Relaxed surfaces of Sc2ZrAg2Cd (P4/mmm)

Miller indices refer to the conventional cell with roughly a = 3.4 Å, c = 10.5 Å. A slab's termination, or an adsorbate's site, needn't be the most stable one. Unless it was free, the lattice is the bulk crystal's, which may come from another functional.

A (001) slab with Cd3Sc2 beyond the crystal's formula (Ag4Cd5Sc6Zr2), relaxed in r2SCAN:
17
Lattice="3.4459 0 0 0 3.4459 0 0 0 42.6932" pbc="T T F"
Cd 1.723 1.723 7.238
Sc 0 0 9.05
Cd 1.723 1.723 10.915
Sc 0 0 12.769
Ag 1.723 1.723 14.32
Zr 0 0 16.131
Ag 1.723 1.723 17.942
Sc 0 0 19.513
Cd 1.723 1.723 21.351
Sc 0 0 23.19
Ag 1.723 1.723 24.76
Zr 0 0 26.568
Ag 1.723 1.723 28.376
Sc 0 0 29.927
Cd 1.723 1.723 31.78
Sc 0 0 33.649
Cd 1.723 1.723 35.458

A (001) slab with Cd beyond the crystal's formula (Ag4Cd3Sc4Zr2), relaxed in r2SCAN:
13
Lattice="3.4459 0 0 0 3.4459 0 0 0 35.871" pbc="T T F"
Cd 1.723 1.723 7.47
Sc 0 0 9.327
Ag 1.723 1.723 10.939
Zr 0 0 12.736
Ag 1.723 1.723 14.516
Sc 0 0 16.102
Cd 1.723 1.723 17.935
Sc 0 0 19.768
Ag 1.723 1.723 21.355
Zr 0 0 23.134
Ag 1.723 1.723 24.931
Sc 0 0 26.543
Cd 1.723 1.723 28.402

A (001) slab with Ag2 beyond the crystal's formula (Ag10Cd4Sc8Zr4), relaxed in r2SCAN:
26
Lattice="3.4459 0 0 0 6.8919 0 0 0 35.871" pbc="T T F"
Cd 1.723 5.169 7.471
Ag 1.723 1.723 7.664
Sc 0 0.024 9.312
Sc 0 3.422 9.312
Ag 1.723 5.169 10.804
Ag 1.723 1.723 11.115
Zr 0 3.57 12.72
Zr 0 6.768 12.72
Ag 1.723 1.723 14.333
Ag 1.723 5.169 14.66
Sc 0 0.06 16.092
Sc 0 3.386 16.092
Cd 1.723 5.169 17.853
Cd 1.723 1.723 18.017
Sc 0 3.506 19.778
Sc 0 6.832 19.778
Ag 1.723 1.723 21.211
Ag 1.723 5.169 21.535
Zr 0 0.123 23.15
Zr 0 3.323 23.15
Ag 1.723 5.169 24.756
Ag 1.723 1.723 25.063
Sc 0 3.469 26.556
Sc 0 6.868 26.556
Ag 1.723 5.169 28.202
Cd 1.723 1.723 28.397

A (001) slab with Ag2Cd4Sc4 beyond the crystal's formula (Ag10Cd8Sc12Zr4), relaxed in r2SCAN:
34
Lattice="3.4459 0 0 0 6.8919 0 0 0 42.6932" pbc="T T F"
Cd 1.723 1.723 7.217
Ag 1.723 5.169 7.424
Sc 0 3.461 9.029
Sc 0 6.877 9.029
Cd 1.723 1.723 10.846
Cd 1.723 5.169 10.976
Sc 0 0.054 12.762
Sc 0 3.392 12.762
Ag 1.723 5.169 14.17
Ag 1.723 1.723 14.488
Zr 0 3.575 16.126
Zr 0 6.763 16.126
Ag 1.723 1.723 17.75
Ag 1.723 5.169 18.083
Sc 0 0.06 19.501
Sc 0 3.386 19.501
Cd 1.723 5.169 21.267
Cd 1.723 1.723 21.431
Sc 0 3.505 23.196
Sc 0 6.833 23.196
Ag 1.723 1.723 24.615
Ag 1.723 5.169 24.947
Zr 0 0.129 26.572
Zr 0 3.317 26.572
Ag 1.723 5.169 28.21
Ag 1.723 1.723 28.527
Sc 0 3.499 29.935
Sc 0 6.838 29.935
Cd 1.723 1.723 31.721
Cd 1.723 5.169 31.851
Sc 0 0.015 33.668
Sc 0 3.431 33.668
Ag 1.723 1.723 35.273
Cd 1.723 5.169 35.48

A (001) slab with Cd2Zr beyond the crystal's formula (Ag4Cd4Sc4Zr3, net moment 0.8 μB), relaxed in r2SCAN:
15
Lattice="3.4459 0 0 0 3.4459 0 0 0 39.4841" pbc="T T F"
Cd 1.723 1.723 7.432
Zr 0 0 9.288
Ag 1.723 1.723 11.107
Sc 0 0 12.709
Cd 1.723 1.723 14.529
Sc 0 0 16.37
Ag 1.723 1.723 17.936
Zr 0 0 19.742
Ag 1.723 1.723 21.548
Sc 0 0 23.114
Cd 1.723 1.723 24.955
Sc 0 0 26.775
Ag 1.723 1.723 28.377
Zr 0 0 30.196
Cd 1.723 1.723 32.052

A (001) slab with Ag2CdSc2 beyond the crystal's formula (Ag6Cd3Sc6Zr2), relaxed in r2SCAN:
17
Lattice="3.4459 0 0 0 3.4459 0 0 0 42.6932" pbc="T T F"
Ag 1.723 1.723 7.447
Sc 0 0 9.038
Cd 1.723 1.723 10.949
Sc 0 0 12.768
Ag 1.723 1.723 14.31
Zr 0 0 16.136
Ag 1.723 1.723 17.948
Sc 0 0 19.512
Cd 1.723 1.723 21.347
Sc 0 0 23.182
Ag 1.723 1.723 24.746
Zr 0 0 26.558
Ag 1.723 1.723 28.383
Sc 0 0 29.925
Cd 1.723 1.723 31.745
Sc 0 0 33.656
Ag 1.723 1.723 35.246

A (001) slab with Ag2Cd3Sc2 beyond the crystal's formula (Ag4Cd4Sc4Zr, net moment 1.4 μB), relaxed in r2SCAN:
13
Lattice="3.4459 0 0 0 3.4459 0 0 0 35.871" pbc="T T F"
Cd 0 0 7.735
Ag 1.723 1.723 9.24
Sc 0 0 10.904
Cd 1.723 1.723 12.748
Sc 0 0 14.554
Ag 1.723 1.723 16.113
Zr 0 0 17.935
Ag 1.723 1.723 19.758
Sc 0 0 21.317
Cd 1.723 1.723 23.123
Sc 0 0 24.967
Ag 1.723 1.723 26.631
Cd 0 0 28.136
